Relaxed surfaces of MgZrB2O6 (R-3)

Miller indices refer to the conventional cell with roughly a = 4.8 Å, c = 15.1 Å. A slab's termination, or an adsorbate's site, needn't be the most stable one. Unless it was free, the lattice is the bulk crystal's, which may come from another functional.

A (10-14) slab (6 B, 3 Mg, 18 O and 3 Zr atoms), relaxed in r2SCAN:
30
Lattice="4.7528 0 0 0 7.4624 0 0 0 22.1964" pbc="T T F"
O 3.452 7.442 7.528
O 0.746 2.998 7.59
O 3.324 3.89 8.109
O 1.057 0.154 8.216
B 4.701 3.908 8.23
B 4.468 0.404 8.325
Zr 2.291 1.887 8.29
Mg 2.302 5.881 8.415
O 0.557 4.877 9.053
O 4.036 1.298 9.295
O 1.718 2.369 10.226
O 3.071 6.172 10.328
Mg 0 1.408 11.098
B 2.391 3.24 11.051
O 3.757 3.301 11.102
Zr 0 5.14 11.098
O 0.996 6.978 11.094
B 2.361 7.039 11.145
O 1.682 4.107 11.868
O 3.035 0.448 11.971
O 0.717 1.519 12.902
O 4.196 5.402 13.143
Mg 2.45 4.399 13.781
Zr 2.461 0.93 13.906
B 0.284 2.413 13.871
O 3.695 2.663 13.981
B 0.052 6.371 13.967
O 1.429 6.389 14.087
O 4.007 7.281 14.607
O 1.3 2.837 14.669

A (10-14) slab with OH added as an adsorbate (12 B, 1 H, 6 Mg, 37 O and 6 Zr atoms, net moment 1 μB), relaxed in r2SCAN with the first 36 atoms held:
62
Lattice="4.7528 7.4624 0 -4.7528 7.4624 0 0 0 22.1964" pbc="T T F"
O 0.746 2.998 6.34
O -1.3 7.442 6.278
O 3.452 7.442 6.278
O 0.746 10.461 6.34
O -1.429 3.89 6.859
O -1.429 11.353 6.859
B -0.052 3.908 6.98
O -3.695 7.616 6.966
O 1.057 7.616 6.966
Zr -2.461 9.349 7.04
Zr 2.291 9.349 7.04
B -0.052 11.37 6.98
B -0.284 7.866 7.075
B 4.468 7.866 7.075
Mg -2.45 5.881 7.165
Mg 2.302 5.881 7.165
O 0.557 4.877 7.803
O 0.557 12.339 7.803
O -0.717 1.298 8.045
O -0.717 8.76 8.045
O -3.035 9.831 8.976
O 1.718 9.831 8.976
O -1.682 6.172 9.078
O 3.071 6.172 9.078
Mg 0 1.408 9.848
Zr 0 5.14 9.848
O -3.757 6.978 9.844
O 0.996 6.978 9.844
Mg 0 8.871 9.848
B -2.361 10.703 9.801
B 2.391 10.703 9.801
Zr 0 12.602 9.848
O -0.996 3.301 9.852
B -2.391 7.039 9.895
B 2.361 7.039 9.895
O -0.996 10.764 9.852
O 1.692 4.144 10.58
O 1.673 11.562 10.617
O -1.719 7.876 10.725
O 3.023 7.927 10.72
O 0.829 1.701 11.737
O 0.609 8.967 11.7
O -0.557 5.344 11.905
O -0.583 12.87 11.874
Mg -2.374 4.384 12.537
Mg 2.462 4.463 12.472
O -1.17 2.631 12.634
B 0.195 2.578 12.564
Zr 2.383 8.375 12.64
B 0.082 6.288 12.726
B 0.174 9.886 12.666
B 0.027 13.826 12.705
O -3.349 6.315 12.821
O 1.459 6.364 12.769
Zr -2.24 8.23 12.755
O -1.178 10.115 12.791
O 3.994 7.296 13.326
O 0.917 3.464 13.369
O -0.693 7.149 13.441
O 1.209 10.327 13.428
O -3.223 8.887 14.433
H 0.635 1.125 14.645

A (10-14) slab with OH added as an adsorbate (12 B, 1 H, 6 Mg, 37 O and 6 Zr atoms, net moment 1 μB), relaxed in r2SCAN with the first 36 atoms held:
62
Lattice="4.7528 7.4624 0 -4.7528 7.4624 0 0 0 22.1964" pbc="T T F"
O 0.746 2.998 6.34
O -1.3 7.442 6.278
O 3.452 7.442 6.278
O 0.746 10.461 6.34
O -1.429 3.89 6.859
O -1.429 11.353 6.859
B -0.052 3.908 6.98
O -3.695 7.616 6.966
O 1.057 7.616 6.966
Zr -2.461 9.349 7.04
Zr 2.291 9.349 7.04
B -0.052 11.37 6.98
B -0.284 7.866 7.075
B 4.468 7.866 7.075
Mg -2.45 5.881 7.165
Mg 2.302 5.881 7.165
O 0.557 4.877 7.803
O 0.557 12.339 7.803
O -0.717 1.298 8.045
O -0.717 8.76 8.045
O -3.035 9.831 8.976
O 1.718 9.831 8.976
O -1.682 6.172 9.078
O 3.071 6.172 9.078
Mg 0 1.408 9.848
Zr 0 5.14 9.848
O -3.757 6.978 9.844
O 0.996 6.978 9.844
Mg 0 8.871 9.848
B -2.361 10.703 9.801
B 2.391 10.703 9.801
Zr 0 12.602 9.848
O -0.996 3.301 9.852
B -2.391 7.039 9.895
B 2.361 7.039 9.895
O -0.996 10.764 9.852
O 1.702 4.167 10.559
O 1.672 11.554 10.621
O -1.721 7.874 10.733
O 3.023 7.924 10.727
O 0.876 1.782 11.698
O 0.598 8.97 11.7
O -0.58 5.376 11.879
O -0.592 12.82 11.871
Mg 2.437 4.471 12.423
Mg -2.313 4.309 12.522
Zr 2.363 8.38 12.646
B 0.049 6.306 12.723
Zr -2.325 8.191 12.698
B 0.141 9.863 12.68
B 0.048 13.756 12.693
O -3.332 6.245 12.798
O 1.433 6.37 12.795
O -1.218 10.045 12.838
B 0.288 2.286 12.902
O -1.127 2.493 12.853
O 4.019 7.23 13.307
O 0.975 3.552 13.406
O -0.736 7.156 13.446
O 1.182 10.336 13.417
O 0.797 1.367 14.001
H 0.702 3.73 14.309

A (10-14) slab (12 B, 6 Mg, 36 O and 6 Zr atoms), relaxed in r2SCAN with the first 36 atoms held:
60
Lattice="4.7528 7.4624 0 -4.7528 7.4624 0 0 0 22.1964" pbc="T T F"
O 0.746 2.998 6.34
O -1.3 7.442 6.278
O 3.452 7.442 6.278
O 0.746 10.461 6.34
O -1.429 3.89 6.859
O -1.429 11.353 6.859
B -0.052 3.908 6.98
O -3.695 7.616 6.966
O 1.057 7.616 6.966
Zr -2.461 9.349 7.04
Zr 2.291 9.349 7.04
B -0.052 11.37 6.98
B -0.284 7.866 7.075
B 4.468 7.866 7.075
Mg -2.45 5.881 7.165
Mg 2.302 5.881 7.165
O 0.557 4.877 7.803
O 0.557 12.339 7.803
O -0.717 1.298 8.045
O -0.717 8.76 8.045
O -3.035 9.831 8.976
O 1.718 9.831 8.976
O -1.682 6.172 9.078
O 3.071 6.172 9.078
Mg 0 1.408 9.848
Zr 0 5.14 9.848
O -3.757 6.978 9.844
O 0.996 6.978 9.844
Mg 0 8.871 9.848
B -2.361 10.703 9.801
B 2.391 10.703 9.801
Zr 0 12.602 9.848
O -0.996 3.301 9.852
B -2.391 7.039 9.895
B 2.361 7.039 9.895
O -0.996 10.764 9.852
O 1.682 4.107 10.619
O 1.682 11.569 10.619
O -1.717 7.909 10.723
O 3.036 7.909 10.722
O 0.713 1.516 11.654
O 0.714 8.98 11.654
O -0.559 5.4 11.894
O -0.558 12.864 11.894
Mg -2.303 4.398 12.533
Mg 2.454 4.4 12.533
B 0.282 2.412 12.623
B 0.282 9.871 12.626
O -1.061 2.661 12.732
B 0.049 6.368 12.718
Zr -2.292 8.393 12.657
Zr 2.462 8.392 12.656
O -1.06 10.125 12.733
B 0.05 13.832 12.719
O -3.326 6.385 12.84
O 1.425 6.387 12.84
O 1.298 2.838 13.418
O -0.752 7.278 13.357
O 4.003 7.278 13.359
O 1.298 10.296 13.422

A (10-14) slab (12 B, 6 Mg, 36 O and 6 Zr atoms), relaxed in HSE06+D4 with the first 36 atoms held:
60
Lattice="4.7528 7.4624 0 -4.7528 7.4624 0 0 0 22.1964" pbc="T T F"
O 0.746 2.998 6.34
O -1.3 7.442 6.278
O 3.452 7.442 6.278
O 0.746 10.461 6.34
O -1.429 3.89 6.859
O -1.429 11.353 6.859
B -0.052 3.908 6.98
O -3.695 7.616 6.966
O 1.057 7.616 6.966
Zr -2.461 9.349 7.04
Zr 2.291 9.349 7.04
B -0.052 11.37 6.98
B -0.284 7.866 7.075
B 4.468 7.866 7.075
Mg -2.45 5.881 7.165
Mg 2.302 5.881 7.165
O 0.557 4.877 7.803
O 0.557 12.339 7.803
O -0.717 1.298 8.045
O -0.717 8.76 8.045
O -3.035 9.831 8.976
O 1.718 9.831 8.976
O -1.682 6.172 9.078
O 3.071 6.172 9.078
Mg 0 1.408 9.848
Zr 0 5.14 9.848
O -3.757 6.978 9.844
O 0.996 6.978 9.844
Mg 0 8.871 9.848
B -2.361 10.703 9.801
B 2.391 10.703 9.801
Zr 0 12.602 9.848
O -0.996 3.301 9.852
B -2.391 7.039 9.895
B 2.361 7.039 9.895
O -0.996 10.764 9.852
O 1.68 4.11 10.607
O 1.68 11.573 10.607
O -1.722 7.911 10.715
O 3.031 7.911 10.715
O 0.72 1.511 11.641
O 0.72 8.974 11.641
O -0.556 5.399 11.877
O -0.556 12.862 11.877
Mg -2.294 4.388 12.503
Mg 2.458 4.388 12.503
B 0.286 2.402 12.606
Zr -2.293 8.386 12.635
Zr 2.459 8.386 12.635
B 0.286 9.864 12.606
O -1.054 2.645 12.717
B 0.046 6.374 12.696
O -1.054 10.108 12.717
B 0.046 13.836 12.696
O -3.334 6.4 12.816
O 1.419 6.4 12.816
O -0.761 7.272 13.332
O 3.992 7.272 13.332
O 1.308 2.827 13.392
O 1.308 10.289 13.392

A (10-14) slab with OH added as an adsorbate (12 B, 1 H, 6 Mg, 37 O and 6 Zr atoms, net moment 1 μB), relaxed in HSE06+D4 with the first 36 atoms held:
62
Lattice="4.7528 7.4624 0 -4.7528 7.4624 0 0 0 22.1964" pbc="T T F"
O 0.746 2.998 6.34
O -1.3 7.442 6.278
O 3.452 7.442 6.278
O 0.746 10.461 6.34
O -1.429 3.89 6.859
O -1.429 11.353 6.859
B -0.052 3.908 6.98
O -3.695 7.616 6.966
O 1.057 7.616 6.966
Zr -2.461 9.349 7.04
Zr 2.291 9.349 7.04
B -0.052 11.37 6.98
B -0.284 7.866 7.075
B 4.468 7.866 7.075
Mg -2.45 5.881 7.165
Mg 2.302 5.881 7.165
O 0.557 4.877 7.803
O 0.557 12.339 7.803
O -0.717 1.298 8.045
O -0.717 8.76 8.045
O -3.035 9.831 8.976
O 1.718 9.831 8.976
O -1.682 6.172 9.078
O 3.071 6.172 9.078
Mg 0 1.408 9.848
Zr 0 5.14 9.848
O -3.757 6.978 9.844
O 0.996 6.978 9.844
Mg 0 8.871 9.848
B -2.361 10.703 9.801
B 2.391 10.703 9.801
Zr 0 12.602 9.848
O -0.996 3.301 9.852
B -2.391 7.039 9.895
B 2.361 7.039 9.895
O -0.996 10.764 9.852
O 1.69 4.145 10.571
O 1.67 11.565 10.605
O -1.723 7.876 10.722
O 3.021 7.926 10.715
O 0.829 1.702 11.724
O 0.616 8.956 11.69
O -0.556 5.342 11.884
O -0.585 12.865 11.858
Mg -2.372 4.377 12.514
Mg 2.466 4.454 12.451
O -1.167 2.612 12.632
B 0.191 2.557 12.559
Zr 2.383 8.365 12.619
B 0.177 9.872 12.649
B 0.074 6.289 12.703
Zr -2.249 8.22 12.735
B 0.02 13.823 12.686
O -3.359 6.318 12.8
O 1.448 6.369 12.754
O -1.173 10.096 12.77
O 3.984 7.287 13.303
O 0.916 3.455 13.365
O -0.709 7.142 13.413
O 1.214 10.316 13.403
O -3.232 8.934 14.378
H 0.647 1.158 14.634

A (10-14) slab with OH added as an adsorbate (12 B, 1 H, 6 Mg, 37 O and 6 Zr atoms, net moment 1 μB), relaxed in HSE06+D4 with the first 36 atoms held:
62
Lattice="4.7528 7.4624 0 -4.7528 7.4624 0 0 0 22.1964" pbc="T T F"
O 0.746 2.998 6.34
O -1.3 7.442 6.278
O 3.452 7.442 6.278
O 0.746 10.461 6.34
O -1.429 3.89 6.859
O -1.429 11.353 6.859
B -0.052 3.908 6.98
O -3.695 7.616 6.966
O 1.057 7.616 6.966
Zr -2.461 9.349 7.04
Zr 2.291 9.349 7.04
B -0.052 11.37 6.98
B -0.284 7.866 7.075
B 4.468 7.866 7.075
Mg -2.45 5.881 7.165
Mg 2.302 5.881 7.165
O 0.557 4.877 7.803
O 0.557 12.339 7.803
O -0.717 1.298 8.045
O -0.717 8.76 8.045
O -3.035 9.831 8.976
O 1.718 9.831 8.976
O -1.682 6.172 9.078
O 3.071 6.172 9.078
Mg 0 1.408 9.848
Zr 0 5.14 9.848
O -3.757 6.978 9.844
O 0.996 6.978 9.844
Mg 0 8.871 9.848
B -2.361 10.703 9.801
B 2.391 10.703 9.801
Zr 0 12.602 9.848
O -0.996 3.301 9.852
B -2.391 7.039 9.895
B 2.361 7.039 9.895
O -0.996 10.764 9.852
O 1.698 4.169 10.547
O 1.67 11.559 10.608
O -1.725 7.875 10.728
O 3.021 7.924 10.719
O 0.873 1.771 11.697
O 0.605 8.956 11.698
O -0.588 5.376 11.857
O -0.594 12.819 11.85
Mg 2.43 4.494 12.401
Mg -2.326 4.312 12.499
Zr 2.379 8.376 12.627
B 0.035 6.311 12.696
Zr -2.325 8.188 12.673
B 0.145 9.849 12.67
B 0.024 13.768 12.673
O -1.127 2.501 12.832
O -3.357 6.271 12.78
O 1.413 6.378 12.775
O -1.213 10.021 12.828
B 0.282 2.303 12.878
O 3.986 7.228 13.28
O 0.98 3.55 13.373
O -0.761 7.144 13.418
O 1.186 10.332 13.395
O 0.798 1.403 14.006
H 0.64 3.798 14.232
